Relaxed point defects in FeRu3Al4 (Im-3m)

Each is one defect in a periodic cell, named by the atoms that it adds and removes. Nearby atoms may have rearranged, and its site needn't be the most stable one. Unless it was free, the lattice is the bulk crystal's, which may come from another functional.

One Fe vacancy (Al32Fe7Ru24, net moment 3.6 μB), relaxed in r2SCAN:
63
Lattice="-5.9877 5.8811 5.8811 -5.9877 -5.8811 -5.8811 5.9877 -5.9716 5.9716" pbc="T T T"
Ru -5.988 -2.984 -2.984
Fe -2.994 -2.941 -2.941
Ru -5.988 -5.9 -2.837
Al -4.45 -4.423 -1.452
Al -1.538 -4.429 -1.458
Al -7.471 -1.514 -1.514
Al -4.504 -1.514 -1.514
Al -1.513 -7.394 -1.44
Al -10.529 -1.397 -1.397
Al -1.446 -1.397 -1.397
Ru -2.994 -5.926 0.045
Fe 0 -5.926 0.045
Ru -5.988 -3.002 0.005
Ru -8.998 -2.933 0.041
Ru -2.977 -2.933 0.041
Ru -8.841 0 0
Fe -5.988 0 0
Ru -3.135 0 0
Ru 0 -8.809 0.072
Al -1.429 -1.427 1.427
Al 1.429 -1.427 1.427
Al -10.529 1.397 1.397
Al -1.446 1.397 1.397
Al -4.45 -7.429 1.542
Al -1.538 -7.423 1.548
Al -1.513 -4.459 1.531
Al 1.513 -4.459 1.531
Al -4.475 -4.441 1.513
Al -7.435 -1.511 1.511
Al -4.541 -1.511 1.511
Al -7.471 1.514 1.514
Al -4.504 1.514 1.514
Ru -8.998 -0.041 2.933
Ru -2.977 -0.041 2.933
Fe -2.994 2.941 2.941
Ru 0 -5.967 2.969
Ru -3.01 -5.93 3.039
Ru 3.01 -5.93 3.039
Ru -5.988 -3.007 3.007
Fe -2.994 -2.986 2.986
Ru 0 -2.965 2.965
Fe 2.994 -2.986 2.986
Ru -5.988 -0.005 3.002
Ru -5.988 2.984 2.984
Al -4.475 -1.513 4.441
Al -4.45 1.452 4.423
Al -1.538 1.458 4.429
Al -4.558 -4.545 4.545
Al -1.447 -4.461 4.461
Al 1.447 -4.461 4.461
Al 4.558 -4.545 4.545
Al -1.513 -1.531 4.459
Al 1.513 -1.531 4.459
Ru -3.01 -3.039 5.93
Ru 3.01 -3.039 5.93
Ru -2.994 -0.045 5.926
Fe 0 -0.045 5.926
Ru -5.988 2.837 5.9
Ru 0 -2.969 5.967
Al -4.45 -1.542 7.429
Al -1.538 -1.548 7.423
Al -1.513 1.44 7.394
Ru 0 -0.072 8.809

One Ru vacancy (Al32Fe8Ru23, net moment 2.4 μB), relaxed in r2SCAN:
63
Lattice="-5.9877 5.8811 5.8811 -5.9877 -5.8811 -5.8811 5.9877 -5.9716 5.9716" pbc="T T T"
Fe -5.988 -5.839 -5.839
Al -7.472 -4.4 -4.4
Al -4.503 -4.4 -4.4
Ru -3.001 -5.824 -2.918
Al -1.548 -7.42 -1.455
Al -7.472 -1.481 -1.481
Al -4.503 -1.481 -1.481
Al -4.44 -7.427 -1.449
Al -4.507 -4.457 -1.424
Ru -8.974 -2.963 -0.057
Ru -3.001 -2.963 -0.057
Fe -5.988 -5.895 0.014
Ru -2.994 -5.926 0.045
Ru -5.988 -2.965 0.031
Ru -8.982 0 0
Fe -5.988 -0.042 -0.042
Ru -2.994 0 0
Ru -2.987 -8.89 0.148
Fe 0 -5.958 0.077
Ru 0 -2.962 0.057
Al -7.437 1.44 1.44
Al -4.538 1.44 1.44
Al -1.481 -7.396 1.515
Al -4.44 -4.432 1.546
Al -1.548 -4.426 1.539
Al -10.434 -1.5 1.497
Al -7.529 -1.497 1.5
Al -4.446 -1.497 1.5
Al -1.541 -1.5 1.497
Fe -8.879 2.941 2.941
Ru -5.988 2.941 2.941
Fe -3.097 2.941 2.941
Ru -2.987 -6.029 3.009
Ru 2.987 -6.029 3.009
Ru -5.988 -5.915 3.01
Ru 0 -5.941 3.007
Ru -5.988 -2.986 2.986
Fe -2.994 -2.986 2.986
Ru 0 -2.986 2.986
Fe 2.994 -2.986 2.986
Ru -5.988 -0.057 2.962
Ru 0 -0.031 2.965
Ru -2.987 0.057 2.963
Al -4.44 -1.539 4.426
Al -1.548 -1.546 4.432
Al -7.437 4.441 4.441
Al -4.538 4.441 4.441
Al -4.446 -4.475 4.472
Al -1.541 -4.472 4.475
Al 1.541 -4.472 4.475
Al 4.446 -4.475 4.472
Al -7.434 1.403 4.478
Al -4.541 1.403 4.478
Al -1.481 1.424 4.457
Ru -5.988 -3.007 5.941
Ru 0 -3.01 5.915
Ru -2.994 -0.045 5.926
Ru -3.001 -3.009 6.029
Al -4.507 -1.515 7.396
Al -1.447 -1.493 7.375
Al 1.447 -1.493 7.375
Al -1.548 1.449 7.427
Al -4.44 1.455 7.42

One Al vacancy (Al31Fe8Ru24, net moment 0.6 μB), relaxed in r2SCAN:
63
Lattice="-5.9877 5.8811 5.8811 -5.9877 -5.8811 -5.8811 5.9877 -5.9716 5.9716" pbc="T T T"
Ru -5.96 -5.876 -2.924
Fe -8.972 -2.931 -2.932
Ru -6.028 -2.947 -2.947
Al -4.393 -4.361 -1.532
Al -1.563 -4.371 -1.5
Al -10.455 -1.477 -1.478
Al -7.476 -1.461 -1.462
Al -4.404 -1.52 -1.52
Al -1.489 -7.411 -1.413
Fe -5.976 -5.917 0.042
Ru -2.993 -5.904 0.026
Ru -8.962 -2.963 0.01
Ru -5.943 -2.972 -0.015
Ru -9.01 0.014 0.013
Fe -5.989 0.011 0.01
Ru -2.971 -0.006 -0.007
Ru -2.997 -8.883 0.073
Ru 0.027 -8.895 0.095
Ru -2.976 -2.952 0.132
Fe -11.905 0.061 0.061
Al -7.448 -1.491 1.444
Al -4.482 -7.4 1.525
Al -1.498 -7.407 1.517
Al -4.481 -4.459 1.546
Al -1.454 -4.485 1.524
Al -7.442 -4.448 1.486
Al -1.458 -1.46 1.506
Al 1.479 -1.527 1.475
Al -4.519 -1.446 1.49
Fe -10.447 1.5 1.5
Al -7.589 1.541 1.54
Al -4.477 1.471 1.471
Al -1.527 1.485 1.485
Ru -8.998 -0.122 2.945
Ru -5.93 2.942 2.942
Ru -2.974 -5.962 3.008
Ru 0.045 -5.986 2.999
Fe -8.966 -2.985 2.996
Ru -5.989 -2.974 2.983
Fe -2.979 -2.975 2.986
Ru -0.001 -2.988 2.997
Ru -6.024 0.016 2.96
Ru -2.997 -0.017 2.969
Al -4.509 -4.496 4.444
Al -4.525 -1.484 4.448
Al -1.489 -1.504 4.441
Al -1.498 1.427 4.445
Al -7.496 4.392 4.392
Al -7.446 -4.465 4.511
Al -1.461 -4.527 4.48
Al 1.469 -4.481 4.525
Al 1.463 -1.524 4.488
Al -4.482 1.435 4.453
Ru -3.011 -3.027 5.849
Ru -2.993 -0.064 5.948
Fe -5.976 -0.048 5.936
Ru -5.993 2.916 5.887
Ru -0.036 -3.011 5.987
Al -4.481 1.456 7.394
Al -4.393 -1.622 7.492
Al -1.563 -1.59 7.481
Ru -0.005 -0.084 8.888
Ru -2.976 0.042 8.9
